Relaxed surfaces of Sc2Pd6Be (Fm-3m)

Miller indices refer to the conventional cell with roughly a = 8.2 Å. A slab's termination, or an adsorbate's site, needn't be the most stable one. Unless it was free, the lattice is the bulk crystal's, which may come from another functional.

A (111) slab (2 Be, 12 Pd and 4 Sc atoms), relaxed in RPBE:
18
Lattice="5.8738 0 0 -2.9369 5.0869 0 0 0 22.1997" pbc="T T F"
Pd 2.937 0.094 7.373
Pd 1.55 2.497 7.373
Pd 4.324 2.497 7.373
Sc 0 0 7.706
Be 0 3.391 8.615
Sc 2.937 1.696 9.691
Pd 0 1.645 9.968
Pd -1.512 4.264 9.968
Pd 1.512 4.264 9.968
Pd 1.425 0.823 12.232
Pd 4.449 0.823 12.232
Pd 2.937 3.442 12.232
Sc 0 3.391 12.509
Be 2.937 1.696 13.585
Sc 0 0 14.494
Pd -1.387 2.59 14.826
Pd 1.387 2.59 14.826
Pd 0 4.993 14.826

A (111) slab with C added as an adsorbate (2 Be, 1 C, 12 Pd and 4 Sc atoms), relaxed in RPBE with the first 9 atoms held:
19
Lattice="5.8738 0 0 -2.9369 5.0869 0 0 0 22.1997" pbc="T T F"
Pd 2.937 0.094 6.123
Pd 1.55 2.497 6.123
Pd 4.324 2.497 6.123
Sc 0 0 6.456
Be 0 3.391 7.365
Sc 2.937 1.696 8.441
Pd 0 1.645 8.718
Pd -1.512 4.264 8.718
Pd 1.512 4.264 8.718
Pd 1.446 0.835 10.973
Pd 4.427 0.835 10.973
Pd 2.937 3.417 10.973
Sc 0 3.391 11.163
Be 2.937 1.696 12.399
Sc 0 0 13.169
Pd -1.355 2.609 13.749
Pd 1.355 2.609 13.749
Pd 0 4.956 13.749
C 2.937 1.696 14.404

A (111) slab with C added as an adsorbate (2 Be, 1 C, 12 Pd and 4 Sc atoms), relaxed in RPBE with the first 9 atoms held:
19
Lattice="5.8738 0 0 -2.9369 5.0869 0 0 0 22.1997" pbc="T T F"
Pd 2.937 0.094 6.123
Pd 1.55 2.497 6.123
Pd 4.324 2.497 6.123
Sc 0 0 6.456
Be 0 3.391 7.365
Sc 2.937 1.696 8.441
Pd 0 1.645 8.718
Pd -1.512 4.264 8.718
Pd 1.512 4.264 8.718
Pd 1.455 0.841 11.029
Pd 4.474 0.797 10.968
Pd 2.927 3.477 10.968
Sc -0.073 3.35 11.139
Be 3.059 1.767 12.284
Sc 0.106 0.062 13.448
Pd 1.422 2.564 13.546
Pd -0.005 5.037 13.546
Pd -1.372 2.599 13.63
C 1.39 4.195 14.574

A (111) slab with CH3 added as an adsorbate (2 Be, 1 C, 3 H, 12 Pd and 4 Sc atoms), relaxed in RPBE with the first 9 atoms held:
22
Lattice="5.8738 0 0 -2.9369 5.0869 0 0 0 22.1997" pbc="T T F"
Pd 2.937 0.094 6.123
Pd 1.55 2.497 6.123
Pd 4.324 2.497 6.123
Sc 0 0 6.456
Be 0 3.391 7.365
Sc 2.937 1.696 8.441
Pd 0 1.645 8.718
Pd -1.512 4.264 8.718
Pd 1.512 4.264 8.718
Pd 1.371 0.792 11.037
Pd 4.427 0.812 10.971
Pd 2.917 3.429 10.971
Sc -0.012 3.385 11.151
Be 2.892 1.67 12.282
Sc 2.837 5.03 13.271
Pd -1.417 2.574 13.431
Pd 1.339 2.565 13.533
Pd -0.047 4.964 13.533
C 1.332 4.162 15.286
H 2.272 4.707 15.519
H 1.415 3.195 15.813
H 0.534 4.714 15.814

A (111) slab with CH3 added as an adsorbate (2 Be, 1 C, 3 H, 12 Pd and 4 Sc atoms), relaxed in RPBE with the first 9 atoms held:
22
Lattice="5.8738 0 0 -2.9369 5.0869 0 0 0 22.1997" pbc="T T F"
Pd 2.937 0.094 6.123
Pd 1.55 2.497 6.123
Pd 4.324 2.497 6.123
Sc 0 0 6.456
Be 0 3.391 7.365
Sc 2.937 1.696 8.441
Pd 0 1.645 8.718
Pd -1.512 4.264 8.718
Pd 1.512 4.264 8.718
Pd 1.439 0.837 10.953
Pd 4.492 0.792 11.019
Pd 2.974 3.442 11.001
Sc 0.022 3.43 11.158
Be 2.963 1.634 12.298
Sc 0.119 0.062 13.332
Pd -1.289 2.565 13.439
Pd 1.481 2.743 13.421
Pd -0.015 5.055 13.672
C -1.461 4.917 15.373
H 0.907 0.771 15.546
H -2.155 4.063 15.52
H -0.717 4.848 16.177

A (111) slab with CH3 added as an adsorbate (2 Be, 1 C, 3 H, 12 Pd and 4 Sc atoms), relaxed in RPBE with the first 9 atoms held:
22
Lattice="5.8738 0 0 -2.9369 5.0869 0 0 0 22.1997" pbc="T T F"
Pd 2.937 0.094 6.123
Pd 1.55 2.497 6.123
Pd 4.324 2.497 6.123
Sc 0 0 6.456
Be 0 3.391 7.365
Sc 2.937 1.696 8.441
Pd 0 1.645 8.718
Pd -1.512 4.264 8.718
Pd 1.512 4.264 8.718
Pd 1.423 0.822 10.993
Pd 4.451 0.822 10.993
Pd 2.937 3.444 10.993
Sc 0 3.391 11.154
Be 2.937 1.696 12.315
Sc 0 0 13.182
Pd -1.365 2.604 13.527
Pd 1.364 2.603 13.527
Pd 0.001 4.967 13.527
C 0 3.391 15.445
H -0.888 2.879 15.854
H 0.887 2.878 15.854
H 0.001 4.416 15.854

A (111) slab with CH3 added as an adsorbate (2 Be, 1 C, 3 H, 12 Pd and 4 Sc atoms), relaxed in RPBE with the first 9 atoms held:
22
Lattice="5.8738 0 0 -2.9369 5.0869 0 0 0 22.1997" pbc="T T F"
Pd 2.937 0.094 6.123
Pd 1.55 2.497 6.123
Pd 4.324 2.497 6.123
Sc 0 0 6.456
Be 0 3.391 7.365
Sc 2.937 1.696 8.441
Pd 0 1.645 8.718
Pd -1.512 4.264 8.718
Pd 1.512 4.264 8.718
Pd 1.417 0.831 11.003
Pd 4.464 0.803 10.997
Pd 2.93 3.424 10.979
Sc 0.004 3.379 11.178
Be 2.939 1.687 12.333
Sc -2.884 5.014 13.238
Pd -1.311 2.519 13.494
Pd 0.064 4.927 13.486
Pd 1.443 2.518 13.705
C 1.358 2.833 15.813
H 1.848 3.767 16.116
H 1.917 1.973 16.206
H 0.329 2.824 16.191
